Relaxed crystal structures

Ga36ON36 (Cm), no spin, relaxed in r2SCAN:
{"group": "Cm", "cell": {"a": 16.605, "b": 9.547, "c": 10.46, "beta": 90.01}, "sites": [["Ga", "2a", 0, 0, 0], ["Ga", "2a", 0.0003, 0, 0.4977], ["Ga", "2a", 0.1113, 0, 0.2492], ["Ga", "2a", 0.1111, 0, 0.7493], ["Ga", "2a", 0.3273, 0, 0.9915], ["Ga", "2a", 0.3301, 0, 0.5113], ["Ga", "2a", 0.4432, 0, 0.2941], ["Ga", "2a", 0.4443, 0, 0.7522], ["Ga", "2a", 0.6674, 0, 0.9998], ["Ga", "2a", 0.6677, 0, 0.4983], ["Ga", "2a", 0.7783, 0, 0.7495], ["Ga", "2a", 0.7786, 0, 0.2488], ["Ga", "4b", 0.0016, 0.3302, 0.5065], ["Ga", "4b", 0.0045, 0.3254, 0.99], ["Ga", "4b", 0.1115, 0.3335, 0.25], ["Ga", "4b", 0.1129, 0.3332, 0.7475], ["Ga", "4b", 0.167, 0.1665, 0.498], ["Ga", "4b", 0.1666, 0.1667, 0.9999], ["Ga", "4b", 0.2766, 0.1692, 0.7495], ["Ga", "4b", 0.2787, 0.1641, 0.25], ["Ga", "4b", 0.3334, 0.3335, 0.4985], ["Ga", "4b", 0.3337, 0.3325, 0.9999], ["Ga", "4b", 0.4442, 0.3353, 0.7481], ["Ga", "4b", 0.445, 0.3315, 0.2495], ["O", "2a", 0.4072, 0, 0.1306], ["N", "2a", 0.0001, 0, 0.3102], ["N", "2a", 0.0003, 0, 0.8122], ["N", "2a", 0.1108, 0, 0.0615], ["N", "2a", 0.1111, 0, 0.5611], ["N", "2a", 0.3281, 0, 0.3284], ["N", "2a", 0.3308, 0, 0.8044], ["N", "2a", 0.4444, 0, 0.562], ["N", "2a", 0.4514, 0, 0.0103], ["N", "2a", 0.6675, 0, 0.8119], ["N", "2a", 0.6676, 0, 0.3108], ["N", "2a", 0.7782, 0, 0.5613], ["N", "2a", 0.7786, 0, 0.0615], ["N", "4b", 0.0022, 0.3302, 0.3188], ["N", "4b", 0.002, 0.3301, 0.8037], ["N", "4b", 0.112, 0.333, 0.0621], ["N", "4b", 0.1128, 0.3336, 0.5613], ["N", "4b", 0.1664, 0.1665, 0.8123], ["N", "4b", 0.167, 0.1667, 0.3107], ["N", "4b", 0.2766, 0.1672, 0.0607], ["N", "4b", 0.2766, 0.1703, 0.5639], ["N", "4b", 0.334, 0.3325, 0.3106], ["N", "4b", 0.3339, 0.3336, 0.8122], ["N", "4b", 0.4439, 0.3354, 0.5615], ["N", "4b", 0.4451, 0.3317, 0.0613]]}
